Relaxed structures from a DFT study of interstitial H near the interface of Si3N4 on the polar faces of Al0.25Ga0.75N

They can include metastable forms and reference structures, such as a clean host or a free molecule. Learned potentials proposed many of the starting structures, and made any amorphous part.

A periodic cell (Al20Ga55H22N146Si50, net moment 1 μB), relaxed in HSE06:
293
Lattice="11.4786 0 0 -0.4415 11.4701 0 -0.3003 -0.2072 23.7841" pbc="T T T"
H 7.272 10.335 0.02
N 10.2 1.195 0.471
N 0.044 6.625 0.524
N 9.177 4.403 0.676
N 6.992 1.979 0.802
N 3.832 2.708 0.83
N 0.754 3.516 0.828
N 6.089 5.025 0.759
N 2.124 8.899 0.842
N 10.564 9.679 0.823
N 4.309 11.07 0.774
N 8.306 7.371 0.912
N 5.244 8.04 0.911
N 1.638 0.413 0.958
N 3.101 5.804 0.961
N 7.469 10.421 1.005
Ga 8.745 2.495 1.238
Ga 10.142 7.854 1.322
Al 9.251 10.967 1.312
Ga 6.537 0.275 1.425
Ga 3.365 0.888 1.432
Al 0.406 1.675 1.351
Ga 5.687 3.191 1.392
Ga 2.58 4.091 1.449
Ga 10.956 4.869 1.384
Ga 7.835 5.572 1.431
Al 4.765 6.267 1.448
Ga 1.788 7.049 1.366
Al 0.839 10.187 1.42
Ga 6.988 8.631 1.538
Ga 3.901 9.325 1.495
N 8.791 2.517 3.248
N 9.225 10.939 3.231
N 0.356 1.757 3.268
N 10.965 4.849 3.298
N 10.101 7.843 3.285
N 0.859 10.077 3.328
N 6.525 0.208 3.372
N 3.493 0.956 3.38
N 5.66 3.325 3.352
N 2.575 4.055 3.397
N 7.825 5.55 3.357
N 4.826 6.333 3.37
N 1.732 7.116 3.364
N 6.947 8.617 3.447
N 3.896 9.324 3.42
Ga 1.686 0.449 3.909
Ga 10.096 1.244 3.934
Ga 6.997 2.017 3.921
Ga 9.203 4.29 3.939
Al 3.04 5.832 3.908
Ga 10.543 9.649 3.923
Ga 3.902 2.757 3.981
Ga 0.802 3.524 3.954
Al 6.088 5.06 3.966
Ga -0.035 6.61 3.982
Ga 8.329 7.345 3.967
Al 5.215 8.083 4.01
Al 2.138 8.856 3.992
Ga 7.452 10.438 3.966
Ga 4.343 11.146 4.032
N 2.996 5.849 5.837
N 1.693 0.467 5.886
N 10.093 1.232 5.888
N 6.985 1.965 5.897
N 3.892 2.754 5.924
N 0.771 3.551 5.909
N 9.251 4.308 5.89
N 6.105 5.051 5.851
N -0.035 6.566 5.933
N 8.331 7.37 5.905
N 5.19 8.14 5.891
N 2.163 8.859 5.894
N 10.53 9.658 5.875
N 7.418 10.464 5.92
N 4.367 11.137 5.984
Al 6.544 0.222 6.529
Ga 0.382 1.745 6.543
Ga 8.761 2.508 6.5
Ga 5.665 3.267 6.521
Ga 2.566 4.057 6.508
Al 10.981 4.809 6.511
Ga 7.873 5.567 6.483
Ga 4.769 6.329 6.502
Al 1.719 7.1 6.479
Ga 10.109 7.88 6.524
Ga 6.974 8.654 6.5
Al 3.891 9.376 6.522
Ga 0.827 10.151 6.535
Ga 9.206 10.923 6.539
Ga 3.452 0.968 6.56
N 6.53 0.232 8.441
N 8.756 2.516 8.443
N 10.99 4.8 8.408
N 7.827 5.569 8.417
N 1.721 7.105 8.369
N 6.941 8.644 8.449
N 3.917 9.35 8.418
N 3.422 1.004 8.526
N 0.411 1.71 8.511
N 5.627 3.3 8.478
N 2.607 4.015 8.468
N 4.82 6.334 8.459
N 10.1 7.92 8.466
N 0.836 10.195 8.506
N 9.201 10.923 8.495
Ga 9.196 4.326 9.014
Al 6.104 5.054 9.028
Ga -0.043 6.613 9.012
Ga 8.309 7.372 9.008
Al 5.217 8.105 9.019
Al 1.706 0.459 9.146
Ga 10.084 1.247 9.095
Ga 6.98 2.023 9.075
Al 3.894 2.768 9.092
Ga 0.841 3.523 9.118
Ga 3.016 5.823 9.073
Ga 2.144 8.866 9.097
Ga 7.416 10.426 9.089
Ga 4.31 11.148 9.082
Ga 10.553 9.701 9.182
N 9.192 4.336 10.937
N 6.126 5.04 10.91
N -0.025 6.655 10.935
N 8.335 7.405 10.918
N 5.203 8.112 10.907
N 10.059 1.307 11.039
N 7.042 2.024 11.048
N 3.899 2.775 10.985
N 2.958 5.854 11.016
N 1.662 0.45 11.052
N 0.815 3.503 11.115
N 2.168 8.818 11.069
N 7.404 10.448 11.071
N 4.283 11.07 11.053
N 10.544 9.764 11.204
Ga 10.968 4.877 11.511
Ga 4.776 6.297 11.527
Ga 6.472 0.255 11.581
Al 0.348 1.712 11.63
Al 8.795 2.604 11.561
Ga 5.661 3.277 11.611
Ga 7.854 5.639 11.57
Ga 10.092 7.908 11.599
Ga 6.974 8.614 11.561
Al 3.91 9.272 11.589
Ga 3.428 0.994 11.702
Al 1.662 7.077 11.661
Ga 9.125 11.042 11.742
Ga 2.603 4.069 11.77
Ga 0.93 10.128 11.859
H 0.236 1.484 13.207
H 3.49 1.062 13.266
N 8.979 2.958 13.364
N 10.797 5.209 13.435
N 4.986 6.169 13.417
N 6.975 8.296 13.446
N 6.038 0.285 13.521
N 8.073 5.773 13.489
N 1.381 7.143 13.533
N 9.983 7.816 13.491
H 4.782 11.158 13.535
N 5.634 3.312 13.627
N 2.96 4.303 13.636
N 4.043 8.719 13.56
N 8.977 0.03 13.813
H 6.589 3.632 13.824
N 1.552 9.813 13.812
H -0.016 4.54 13.859
Si 9.166 4.579 13.917
Si 8.387 7.419 14.003
Si 5.484 7.644 14.035
Si -0.224 6.838 14.108
H 4.163 9.587 14.091
Si 4.561 4.71 14.165
H 0.464 2.646 14.285
Si 2.356 8.326 14.314
H 9.263 10.974 14.351
Si 8.909 1.76 14.564
Si 6.939 11.299 14.59
Si 5.655 1.72 14.787
N 0.568 3.407 14.965
Si 2.193 3.899 15.101
Si 0.88 10.58 15.113
N 7.359 1.457 15.214
N 1.522 0.775 15.391
N 10.655 10.637 15.535
N 9.23 4.311 15.579
N 3.347 2.7 15.659
N 5.682 7.664 15.743
N 8.457 7.859 15.711
N 4.651 0.422 15.845
N 10.151 1.844 15.762
N 6.537 10.191 15.78
N 4.709 4.827 15.89
N -0.384 6.78 15.86
Si 10.654 3.466 16.008
N 2.805 8.038 15.995
Si -0.084 0.789 16.147
Si 3.021 1.15 16.157
H 9.043 5.078 16.208
N 1.967 5.233 16.253
Si 7.025 8.597 16.285
Si 4.642 3.266 16.709
Si 9.8 7.565 16.746
Si 4.362 7.894 16.75
N 1.266 9.985 16.746
Si 5.229 10.839 16.834
Si 3.48 5.324 17.04
Si 0.514 5.742 16.997
H 6.51 2.043 17.069
Si -0.381 10.176 17.151
Si 2.498 9.136 17.448
N 4.232 9.524 17.414
N 11.085 4.206 17.459
N 5.731 2.342 17.653
H 6.813 6.028 17.695
N 2.575 1.333 17.793
N 10.286 8.894 17.793
N -0.146 0.289 17.866
N 9.402 6.408 17.935
N 4.067 6.653 17.936
N 3.573 3.93 17.991
N 7.078 8.761 18
N 6.838 0.089 18.063
H 1.978 0.622 18.183
N 0.608 6.736 18.431
H 8.749 2.13 18.528
Si 7.934 5.97 18.649
Si 7.37 10.34 18.749
Si 2.724 2.713 18.771
Si 10.073 3.875 18.895
N 9.661 2.194 18.968
Si 5.905 1.258 19.058
N 8.364 4.41 19.202
Si 10.575 6.493 19.218
N 2.106 8.825 19.189
Si 10.367 0.668 19.279
N 8.979 10.654 19.364
Si 10.11 9.278 19.494
Si 6.5 8.101 19.562
Si 4.281 6.247 19.657
N 4.986 -0.102 19.836
N 1.348 3.018 19.815
Si 1.609 7.243 19.782
N 10.947 4.958 19.922
N 3.854 2.258 19.966
N 5.433 4.879 20.033
N 2.569 5.833 20.108
N 7.503 6.844 20.095
N 4.894 7.896 20.114
N 9.904 7.75 20.167
N 6.645 9.719 20.182
N 6.423 2.456 20.279
Si 7.115 4.034 20.303
N 2.143 0.297 20.365
N -0.026 9.872 20.448
Si 1.721 10.041 20.43
Si 1.145 4.637 20.456
Si 4.912 3.34 20.621
Si 3.774 0.707 20.66
Si 4.785 9.708 20.663
Si 1.142 1.59 20.893
N 10.997 0.929 20.993
H -0.38 10.69 20.955
Si 8.698 7.351 21.315
H 0.164 8.203 21.343
N 0.707 7.342 21.393
N 3.141 9.861 21.531
Si 7.269 10.061 21.775
N 8.383 0.249 22.019
N 7.35 4.325 22.039
N 0.781 4.81 22.172
N 9.553 6.01 22.206
N 8.211 8.715 22.181
H 7.572 0.808 22.303
N 4.067 0.922 22.337
N 4.505 3.629 22.27
N 5.536 10.12 22.265
Si 9.816 1.241 22.372
N 1.67 2.281 22.391
N 10.107 3.02 22.38
H 5.451 6.131 22.387
Si -0.16 6.22 22.482
Si 8.96 4.394 22.687
Si 5.759 4.744 22.786
Si 4.056 10.81 22.808
Si 3.421 2.397 22.894
Si 0.371 3.334 22.887
H 1.896 8.684 23.607
H 10.217 9.455 23.585
H 7.953 7.337 23.687
H 4.973 7.888 23.677

A periodic cell (Al20Ga55H22N146Si50, charge -1), relaxed in HSE06:
293
Lattice="11.4786 0 0 -0.4415 11.4701 0 -0.3003 -0.2072 23.7841" pbc="T T T"
H 7.29 10.328 0.018
N 10.205 1.2 0.478
N 0.044 6.629 0.54
N 9.18 4.408 0.672
N 7 1.98 0.804
N 3.841 2.717 0.829
N 0.756 3.519 0.841
N 6.098 5.027 0.755
N 2.131 8.9 0.842
N 10.57 9.681 0.826
N 4.319 11.075 0.775
N 8.311 7.373 0.914
N 5.25 8.041 0.909
N 1.645 0.415 0.964
N 3.107 5.806 0.966
N 7.478 10.422 1.005
Ga 8.754 2.498 1.236
Ga 10.146 7.857 1.329
Al 9.258 10.97 1.315
Ga 6.546 0.275 1.424
Ga 3.374 0.894 1.428
Al 0.411 1.677 1.356
Ga 5.696 3.194 1.39
Ga 10.956 4.871 1.389
Ga 7.84 5.573 1.433
Al 4.773 6.267 1.446
Ga 1.793 7.051 1.369
Al 0.845 10.188 1.42
Ga 2.585 4.092 1.452
Ga 6.995 8.632 1.537
Ga 3.908 9.329 1.491
N 8.798 2.516 3.249
N 9.233 10.937 3.234
N 0.363 1.756 3.272
N 10.968 4.846 3.304
N 10.106 7.842 3.29
N 0.867 10.074 3.328
N 6.534 0.206 3.372
N 3.502 0.955 3.377
N 5.669 3.323 3.352
N 2.582 4.054 3.4
N 7.831 5.547 3.359
N 4.835 6.329 3.368
N 1.739 7.113 3.366
N 6.954 8.614 3.446
N 3.904 9.32 3.418
Ga 1.694 0.447 3.909
Ga 10.102 1.243 3.938
Ga 7.005 2.015 3.925
Ga 9.207 4.287 3.946
Al 3.049 5.83 3.91
Ga 10.551 9.647 3.929
Ga 3.911 2.755 3.982
Ga 0.808 3.522 3.96
Al 6.095 5.056 3.971
Ga -0.028 6.608 3.985
Ga 8.334 7.341 3.974
Al 5.223 8.078 4.011
Al 2.145 8.853 3.994
Ga 7.459 10.434 3.968
Ga 4.352 11.143 4.032
N 3.007 5.846 5.838
N 1.7 0.462 5.883
N 10.1 1.228 5.889
N 6.994 1.958 5.899
N 3.903 2.75 5.922
N 0.78 3.547 5.914
N 9.254 4.3 5.895
N 6.111 5.043 5.857
N -0.026 6.56 5.931
N 8.337 7.359 5.909
N 5.199 8.128 5.889
N 2.171 8.852 5.893
N 10.539 9.651 5.879
N 7.427 10.454 5.919
N 4.375 11.129 5.981
Al 6.554 0.213 6.533
Ga 0.389 1.738 6.55
Ga 8.767 2.498 6.516
Ga 5.675 3.258 6.534
Ga 2.579 4.055 6.511
Al 10.984 4.805 6.515
Ga 7.877 5.557 6.5
Ga 4.778 6.321 6.518
Al 1.727 7.092 6.485
Ga 10.116 7.87 6.528
Ga 6.98 8.644 6.508
Al 3.902 9.364 6.52
Ga 0.837 10.147 6.542
Ga 9.214 10.918 6.543
Ga 3.459 0.965 6.558
N 6.543 0.215 8.436
N 10.987 4.799 8.403
N 7.829 5.55 8.434
N 1.73 7.092 8.372
N 3.93 9.328 8.406
N 3.429 1.002 8.515
N 0.418 1.706 8.515
N 8.763 2.5 8.457
N 5.637 3.283 8.489
N 2.624 4.014 8.465
N 4.831 6.317 8.476
N 10.105 7.903 8.463
N 6.949 8.626 8.451
N 0.85 10.191 8.509
N 9.213 10.918 8.49
Ga 9.203 4.309 9.036
Ga -0.034 6.605 9.029
Ga 8.315 7.357 9.021
Al 5.225 8.091 9.039
Ga 10.095 1.235 9.118
Ga 6.985 1.997 9.1
Al 3.901 2.76 9.1
Ga 0.85 3.533 9.1
Al 6.109 5.032 9.059
Ga 3.024 5.817 9.099
Ga 2.161 8.854 9.102
Ga 7.432 10.409 9.097
Ga 4.314 11.132 9.065
Al 1.72 0.459 9.155
Ga 10.558 9.685 9.176
N 8.339 7.376 10.926
N 5.209 8.087 10.926
N 3.901 2.765 10.996
N 9.199 4.31 10.958
N 6.127 4.997 10.95
N 2.965 5.845 11.046
N -0.012 6.646 10.951
N 4.265 11.046 11.001
N 1.686 0.467 11.067
N 10.081 1.297 11.067
N 7.041 1.976 11.067
N 0.83 3.535 11.06
N 2.185 8.802 11.054
N 7.438 10.411 11.059
N 10.549 9.733 11.161
Ga 10.975 4.87 11.53
Ga 6.465 0.163 11.606
Al 0.376 1.76 11.613
Al 8.788 2.577 11.597
Ga 5.666 3.222 11.642
Ga 7.861 5.617 11.592
Ga 4.781 6.269 11.573
Ga 10.097 7.895 11.603
Ga 6.982 8.593 11.58
Al 3.919 9.266 11.622
Ga 3.472 0.965 11.694
Al 1.674 7.086 11.699
Ga 2.595 4.056 11.785
Ga 0.931 10.114 11.826
Ga 9.155 11.02 11.768
H 0.345 1.898 13.167
H -0.332 11.304 13.243
H 3.716 1.119 13.285
N 6.056 -0.003 13.428
N 8.906 2.95 13.403
N 10.796 5.204 13.453
N 8.078 5.774 13.499
N 4.988 6.088 13.47
N 9.985 7.821 13.496
N 6.961 8.261 13.462
N 1.388 7.203 13.569
N 4.041 8.698 13.575
N 5.538 3.116 13.717
N 2.923 4.243 13.667
N 8.975 0.009 13.827
N 1.566 9.875 13.768
H -0.024 4.544 13.903
Si 9.149 4.571 13.941
H 6.506 3.349 13.961
Si 8.391 7.414 14.019
H 4.278 9.63 13.953
Si -0.212 6.85 14.122
Si 5.464 7.603 14.056
Si 4.523 4.623 14.212
H 0.407 2.702 14.316
Si 2.346 8.432 14.361
H 9.242 10.969 14.395
Si 5.52 1.312 14.466
Si 0.463 10.911 14.464
Si 6.913 11.192 14.501
Si 8.785 1.734 14.594
N 0.513 3.432 15.034
Si 2.16 3.846 15.146
N 7.197 1.383 15.153
N 1.377 0.855 15.316
N 9.191 4.339 15.609
N 10.65 10.602 15.59
N 3.31 2.619 15.709
N 8.471 7.861 15.723
N 4.61 0.399 15.784
N 10.041 1.844 15.79
N 5.668 7.638 15.766
N 6.575 10.163 15.792
N 4.669 4.745 15.939
N -0.374 6.79 15.87
Si 10.591 3.462 16.046
N 2.768 8.131 16.052
Si -0.18 0.786 16.192
Si 2.885 1.023 16.168
H 9.049 5.143 16.203
N 1.957 5.234 16.257
Si 7.027 8.575 16.297
Si 4.464 3.244 16.827
Si 9.846 7.632 16.751
Si 4.343 7.924 16.761
Si 5.261 10.839 16.791
H 6.379 2.015 16.914
Si 0.505 5.744 17.009
Si 3.451 5.352 17.058
N 1.514 10.37 17.063
Si -0.133 10.228 17.154
N 11.052 4.215 17.486
Si 2.561 9.247 17.534
N 4.316 9.532 17.46
N 5.657 2.31 17.576
H 6.828 6.065 17.697
N 2.518 1.379 17.805
N 10.459 8.933 17.773
N -0.178 0.331 17.872
N 9.421 6.471 17.941
N 4.058 6.669 17.945
N 6.863 0.105 18.038
N 7.115 8.753 18.012
N 3.486 3.975 18.062
H 2.108 0.59 18.277
N 0.636 6.717 18.457
H 8.733 2.151 18.572
Si 7.957 6.012 18.642
Si 7.39 10.346 18.732
Si 2.643 2.73 18.808
Si 10.066 3.889 18.925
Si 5.919 1.26 19.001
N 9.639 2.211 19.026
N 8.361 4.441 19.189
Si 10.589 6.52 19.224
Si 10.362 0.677 19.278
N 2.175 8.794 19.261
N 8.994 10.65 19.361
Si 10.164 9.302 19.452
Si 6.512 8.117 19.567
Si 4.278 6.27 19.667
N 4.988 -0.065 19.822
N 1.279 3.026 19.849
Si 1.63 7.24 19.81
N 3.784 2.299 20.004
N 5.43 4.902 20.026
N 10.928 4.985 19.951
N 7.516 6.86 20.104
N 4.911 7.909 20.128
N 6.394 2.485 20.208
N 2.579 5.832 20.152
N 9.918 7.788 20.16
N 6.647 9.745 20.172
Si 7.103 4.061 20.276
N 2.153 0.304 20.392
N 0.002 9.88 20.448
Si 1.742 10.043 20.438
Si 1.124 4.653 20.48
Si 4.893 3.362 20.599
Si 3.781 0.735 20.664
Si 4.796 9.732 20.657
Si 1.133 1.585 20.918
N 10.996 0.92 21.015
H -0.363 10.687 20.963
Si 8.713 7.384 21.308
N 0.706 7.348 21.419
H 0.167 8.212 21.353
N 3.165 9.883 21.545
Si 7.28 10.084 21.763
N 8.384 0.272 22.021
N 7.355 4.317 22.023
N 0.776 4.822 22.197
N 9.55 6.032 22.217
N 8.215 8.738 22.185
H 7.575 0.819 22.327
N 4.089 0.941 22.343
N 4.52 3.64 22.264
N 5.555 10.146 22.262
Si 9.822 1.249 22.37
N 1.674 2.288 22.408
N 10.114 3.029 22.388
H 5.475 6.138 22.388
Si -0.165 6.233 22.495
Si 8.963 4.405 22.678
Si 5.773 4.746 22.778
Si 4.073 10.826 22.806
Si 3.432 2.412 22.889
Si 0.373 3.341 22.899
H 1.9 8.683 23.606
H 10.218 9.455 23.587
H 7.962 7.334 23.688
H 4.98 7.889 23.674

A periodic cell (Al20Ga55H22N146Si50, charge -1), relaxed in HSE06:
293
Lattice="11.4786 0 0 -0.4415 11.4701 0 -0.3003 -0.2072 23.7841" pbc="T T T"
H 7.263 10.337 0.017
N 10.192 1.196 0.474
N 0.036 6.625 0.529
N 9.168 4.402 0.674
N 6.985 1.979 0.792
N 3.826 2.712 0.823
N 0.746 3.517 0.831
N 6.085 5.024 0.754
N 2.116 8.9 0.836
N 10.556 9.68 0.819
N 4.3 11.074 0.77
N 3.095 5.806 0.948
N 8.299 7.371 0.911
N 5.237 8.041 0.904
N 1.629 0.415 0.95
N 7.462 10.423 1.002
Ga 8.736 2.496 1.241
Ga 10.135 7.855 1.325
Al 9.243 10.968 1.313
Ga 6.529 0.277 1.424
Ga 3.356 0.893 1.429
Al 0.398 1.676 1.355
Ga 5.681 3.191 1.389
Ga 2.574 4.094 1.446
Ga 10.947 4.869 1.387
Ga 7.828 5.572 1.433
Al 4.758 6.267 1.443
Ga 1.783 7.05 1.366
Al 0.831 10.189 1.416
Ga 6.981 8.632 1.534
Ga 3.893 9.328 1.489
N 8.783 2.521 3.244
N 9.218 10.942 3.227
N 0.349 1.761 3.266
N 5.654 3.329 3.345
N 10.956 4.852 3.298
N 10.095 7.845 3.282
N 0.853 10.08 3.321
N 6.518 0.213 3.366
N 3.485 0.962 3.373
N 2.568 4.061 3.391
N 7.818 5.552 3.356
N 4.819 6.335 3.362
N 1.725 7.117 3.359
N 6.94 8.62 3.44
N 3.889 9.327 3.41
Ga 1.679 0.452 3.911
Ga 10.087 1.248 3.935
Ga 6.988 2.022 3.926
Ga 9.195 4.292 3.945
Al 3.033 5.835 3.913
Ga 10.537 9.651 3.923
Ga 3.896 2.763 3.981
Ga 0.797 3.528 3.958
Al 6.08 5.063 3.969
Ga -0.041 6.613 3.986
Ga 8.323 7.348 3.969
Al 5.208 8.086 4.006
Al 2.132 8.858 3.989
Ga 7.444 10.441 3.966
Ga 4.335 11.15 4.03
N 2.988 5.854 5.835
N 1.684 0.472 5.879
N 10.081 1.24 5.882
N 6.976 1.973 5.891
N 3.887 2.764 5.917
N 0.767 3.559 5.906
N 9.244 4.31 5.891
N 6.098 5.057 5.85
N -0.04 6.569 5.932
N 8.327 7.375 5.9
N 5.184 8.147 5.879
N 2.158 8.86 5.884
N 10.523 9.66 5.868
N 7.412 10.469 5.912
N 4.359 11.144 5.974
Al 6.537 0.23 6.53
Ga 0.371 1.753 6.541
Ga 8.746 2.511 6.515
Ga 5.658 3.273 6.537
Ga 2.563 4.062 6.521
Al 10.974 4.813 6.521
Ga 7.868 5.572 6.489
Ga 4.762 6.34 6.505
Al 1.714 7.105 6.488
Ga 10.103 7.884 6.53
Ga 6.966 8.657 6.501
Al 3.885 9.38 6.518
Ga 0.822 10.152 6.533
Ga 9.202 10.928 6.538
Ga 3.444 0.981 6.558
N 6.526 0.242 8.427
N 10.982 4.804 8.413
N 7.827 5.577 8.415
N 1.716 7.112 8.373
N 6.937 8.647 8.438
N 3.91 9.356 8.402
N 3.409 1.024 8.509
N 0.395 1.723 8.496
N 8.736 2.519 8.452
N 5.621 3.311 8.486
N 2.605 4.022 8.475
N 4.809 6.352 8.451
N 10.096 7.923 8.466
N 0.832 10.193 8.49
N 9.203 10.929 8.482
Ga 9.186 4.325 9.03
Al 6.094 5.076 9.03
Ga -0.047 6.617 9.027
Ga 8.303 7.381 9.018
Al 5.211 8.123 9.03
Al 1.69 0.464 9.122
Ga 10.072 1.253 9.102
Ga 6.957 2.021 9.123
Al 3.894 2.776 9.123
Ga 0.838 3.528 9.129
Ga 3.014 5.831 9.088
Ga 2.147 8.875 9.11
Ga 7.414 10.433 9.082
Ga 4.3 11.163 9.066
Ga 10.55 9.706 9.186
N 6.118 5.102 10.886
N -0.024 6.653 10.949
N 8.338 7.414 10.926
N 5.203 8.153 10.913
N 1.617 0.445 10.998
N 10.046 1.312 11.037
N 3.904 2.777 11.016
N 9.181 4.328 10.953
N 2.957 5.858 11.022
N 7.424 10.441 11.029
N 4.25 11.096 10.994
N 7.008 2.006 11.089
N 0.813 3.505 11.118
N 2.175 8.829 11.077
N 10.545 9.758 11.197
Ga 10.964 4.871 11.524
Ga 6.446 0.184 11.628
Al 0.339 1.708 11.62
Al 8.762 2.589 11.584
Ga 7.843 5.649 11.561
Ga 4.771 6.339 11.556
Ga 10.094 7.911 11.611
Ga 6.978 8.636 11.571
Al 3.921 9.327 11.617
Ga 3.397 0.977 11.674
Ga 5.669 3.338 11.69
Al 1.671 7.085 11.675
Ga 9.127 11.037 11.741
Ga 2.612 4.068 11.793
Ga 0.926 10.141 11.851
H 3.192 0.862 13.206
H 0.255 1.468 13.197
N 8.976 2.921 13.388
N 5.697 11.173 13.438
N 5.761 3.766 13.528
N 10.799 5.193 13.452
N 8.084 5.773 13.482
N 4.829 6.347 13.454
N 1.392 7.157 13.546
N 9.99 7.81 13.506
N 7 8.335 13.474
N 4.023 8.828 13.578
N 2.954 4.307 13.66
H 6.622 4.294 13.655
N 9.07 -0.05 13.786
H 4.738 1.911 13.837
N 1.512 9.816 13.821
H -0.014 4.525 13.87
Si 9.152 4.55 13.92
H 4.181 9.781 13.932
Si 8.391 7.409 14.013
Si 5.45 7.766 14.048
Si 4.565 4.811 14.149
Si -0.211 6.833 14.114
H 0.458 2.619 14.3
Si 2.377 8.36 14.31
H 9.394 10.96 14.327
Si 5.577 0.977 14.509
Si 8.807 1.679 14.543
Si 7.033 11.023 14.475
N 0.565 3.359 15.002
N 7.24 1.253 15.077
Si 2.202 3.87 15.112
Si 0.88 10.587 15.129
N 1.51 0.781 15.421
N 9.211 4.312 15.587
N 10.661 10.626 15.563
N 3.371 2.686 15.706
N 8.466 7.81 15.732
N 10.074 1.811 15.763
N 5.683 7.656 15.761
N 4.629 0.28 15.861
N 4.658 4.852 15.922
N -0.382 6.769 15.872
N 6.645 10.131 15.865
Si 10.614 3.431 16.002
N 2.81 8.045 16.008
Si -0.118 0.79 16.151
Si 3.028 1.131 16.172
H 9.063 5.103 16.195
N 1.934 5.212 16.266
Si 7.045 8.535 16.334
Si 4.551 3.332 16.777
Si 9.815 7.558 16.756
Si 4.365 7.883 16.762
N 1.286 10.001 16.771
Si 5.276 10.766 16.848
H 6.391 1.981 16.875
Si 0.485 5.715 17.005
Si 3.428 5.36 17.057
Si -0.363 10.181 17.174
N 5.688 2.317 17.537
N 11.051 4.181 17.46
Si 2.514 9.131 17.458
N 4.262 9.486 17.472
H 6.805 6.038 17.709
N 2.594 1.318 17.814
N 10.304 8.891 17.807
N -0.155 0.295 17.882
N 3.525 3.967 18.046
N 9.402 6.411 17.952
N 4.033 6.667 17.965
N 7.097 8.718 18.047
N 6.849 0.081 18.061
H 2.003 0.602 18.205
N 0.6 6.713 18.445
H 8.75 2.112 18.496
Si 7.931 5.977 18.656
Si 2.684 2.711 18.785
Si 7.374 10.323 18.752
Si 10.053 3.864 18.897
Si 5.902 1.264 18.991
N 9.633 2.183 18.991
N 8.35 4.409 19.195
Si 10.567 6.486 19.233
N 2.095 8.818 19.201
Si 10.354 0.663 19.289
N 8.976 10.643 19.38
Si 10.11 9.271 19.502
Si 6.495 8.089 19.598
Si 4.263 6.254 19.674
N 4.976 -0.079 19.815
N 1.302 3.01 19.817
Si 1.598 7.237 19.789
N 10.924 4.947 19.932
N 3.8 2.281 19.994
N 5.42 4.89 20.034
N 2.555 5.83 20.132
N 7.497 6.826 20.122
N 4.889 7.892 20.145
N 6.387 2.471 20.207
N 9.897 7.747 20.18
N 6.631 9.723 20.188
Si 7.099 4.038 20.287
N 2.133 0.294 20.373
Si 1.715 10.039 20.435
Si 1.121 4.633 20.462
N -0.031 9.866 20.463
Si 4.89 3.351 20.606
Si 3.766 0.717 20.653
Si 4.78 9.723 20.655
Si 1.127 1.584 20.901
N 10.986 0.92 21.006
H -0.387 10.684 20.97
Si 8.692 7.349 21.326
N 0.695 7.34 21.405
H 0.155 8.202 21.355
N 3.14 9.869 21.528
Si 7.26 10.067 21.777
N 8.373 0.253 22.027
N 7.344 4.3 22.029
N 0.767 4.809 22.178
N 9.543 6.007 22.216
N 8.199 8.717 22.184
H 7.567 0.801 22.344
N 4.063 0.927 22.332
N 4.508 3.629 22.264
N 5.529 10.133 22.264
Si 9.808 1.239 22.378
N 1.662 2.283 22.392
N 10.101 3.017 22.383
H 5.467 6.128 22.382
Si -0.17 6.219 22.49
Si 8.952 4.386 22.684
Si 5.76 4.738 22.781
Si 4.049 10.817 22.805
Si 3.417 2.401 22.886
Si 0.362 3.332 22.891
H 1.886 8.681 23.601
H 10.207 9.454 23.581
H 7.946 7.336 23.687
H 4.966 7.889 23.669
